Relaxed structures from a DFT study of the reaction PH3(g) → PH2* + H* (dissociative adsorption) at the two atoms of one dimer (bare Si and bare Si) on clean Si(001)-2×1, strained by −3.0% in its plane

They can include metastable forms and reference structures, such as a clean host or a free molecule. Learned potentials proposed many of the starting structures, and made any amorphous part.

A slab (H35PSi112), relaxed in r2SCAN+rVV10 with the first 64 atoms held:
148
Lattice="14.9135 0 0 0 14.9135 0 0 0 25" pbc="T T F"
H 1.864 0.753 6
H 5.593 0.753 6
H 9.321 0.753 6
H 13.049 0.753 6
H 1.864 2.975 6
H 5.593 2.975 6
H 9.321 2.975 6
H 13.049 2.975 6
H 1.864 4.482 6
H 5.593 4.482 6
H 9.321 4.482 6
H 13.049 4.482 6
H 1.864 6.704 6
H 5.593 6.704 6
H 9.321 6.704 6
H 13.049 6.704 6
H 1.864 8.21 6
H 5.593 8.21 6
H 9.321 8.21 6
H 13.049 8.21 6
H 1.864 10.432 6
H 5.593 10.432 6
H 9.321 10.432 6
H 13.049 10.432 6
H 1.864 11.938 6
H 5.593 11.938 6
H 9.321 11.938 6
H 13.049 11.938 6
H 1.864 14.16 6
H 5.593 14.16 6
H 9.321 14.16 6
H 13.049 14.16 6
Si 1.864 1.864 6.993
Si 5.593 1.864 6.993
Si 9.321 1.864 6.993
Si 13.049 1.864 6.993
Si 1.864 5.593 6.993
Si 5.593 5.593 6.993
Si 9.321 5.593 6.993
Si 13.049 5.593 6.993
Si 1.864 9.321 6.993
Si 5.593 9.321 6.993
Si 9.321 9.321 6.993
Si 13.049 9.321 6.993
Si 1.864 13.049 6.993
Si 5.593 13.049 6.993
Si 9.321 13.049 6.993
Si 13.049 13.049 6.993
Si 0 1.864 8.38
Si 3.728 1.864 8.38
Si 7.457 1.864 8.38
Si 11.185 1.864 8.38
Si 0 5.593 8.38
Si 3.728 5.593 8.38
Si 7.457 5.593 8.38
Si 11.185 5.593 8.38
Si 0 9.321 8.38
Si 3.728 9.321 8.38
Si 7.457 9.321 8.38
Si 11.185 9.321 8.38
Si 0 13.049 8.38
Si 3.728 13.049 8.38
Si 7.457 13.049 8.38
Si 11.185 13.049 8.38
Si 3.75 0.002 9.764
Si 7.394 0 9.772
Si 11.205 0 9.766
Si 14.858 0 9.771
Si 3.786 3.728 9.772
Si 7.434 3.728 9.767
Si 11.246 3.728 9.769
Si 14.896 3.728 9.766
Si 3.75 7.455 9.764
Si 7.394 7.457 9.772
Si 11.205 7.457 9.766
Si 14.857 7.457 9.771
Si 3.793 11.185 9.766
Si 7.435 11.185 9.766
Si 11.246 11.185 9.768
Si 14.896 11.185 9.764
Si 1.85 -0.001 11.067
Si 1.884 3.729 11.071
Si 9.342 3.728 11.063
Si 1.85 7.458 11.067
Si 9.299 7.456 11.067
Si 1.89 11.185 11.056
Si 9.342 11.184 11.061
Si 9.299 14.911 11.066
Si 5.561 -0.001 11.249
Si 13.022 -0.001 11.244
Si 5.619 3.729 11.25
Si 13.079 3.729 11.243
Si 5.561 7.459 11.249
Si 13.022 7.457 11.245
Si 5.621 11.186 11.248
Si 13.078 11.185 11.241
Si 1.861 1.862 12.431
Si 9.32 1.863 12.426
Si 1.861 5.595 12.431
Si 9.32 5.59 12.429
Si 1.871 9.323 12.417
Si 9.319 9.323 12.427
Si 1.87 13.048 12.416
Si 9.317 13.044 12.429
Si 5.584 1.864 12.681
Si 13.049 1.865 12.673
Si 5.585 5.594 12.68
Si 13.049 5.591 12.673
Si 5.577 9.323 12.681
Si 13.056 9.323 12.673
Si 5.576 13.049 12.681
Si 13.056 13.048 12.673
Si 0.116 9.224 13.938
Si 0.116 13.147 13.939
Si 0.082 1.747 13.981
Si 7.542 1.749 13.975
Si 3.632 1.979 13.987
Si 11.098 1.985 13.976
Si 3.633 5.482 13.987
Si 11.099 5.473 13.977
Si 0.082 5.708 13.98
Si 7.541 5.71 13.978
Si 7.538 9.203 13.974
Si 11.102 9.437 13.97
Si 3.626 9.458 13.987
Si 3.625 12.915 13.986
Si 11.102 12.933 13.97
Si 7.536 13.169 13.977
Si 10.2 0.001 14.717
Si 0.985 3.727 14.728
Si 8.446 3.73 14.722
Si 2.73 7.469 14.72
Si 10.201 7.456 14.72
Si 8.427 11.186 14.728
Si 2.73 14.905 14.72
Si 0.844 11.186 14.975
Si 7.996 0.002 15.509
Si 3.187 3.731 15.517
Si 10.649 3.729 15.515
Si 0.518 7.475 15.486
Si 7.996 7.459 15.509
Si 10.641 11.186 15.503
Si 0.518 14.894 15.488
Si 3.194 11.187 15.557
H 13.197 11.193 16.829
P 14.609 11.183 16.959
H 14.835 10.076 17.797
H 14.852 12.27 17.818
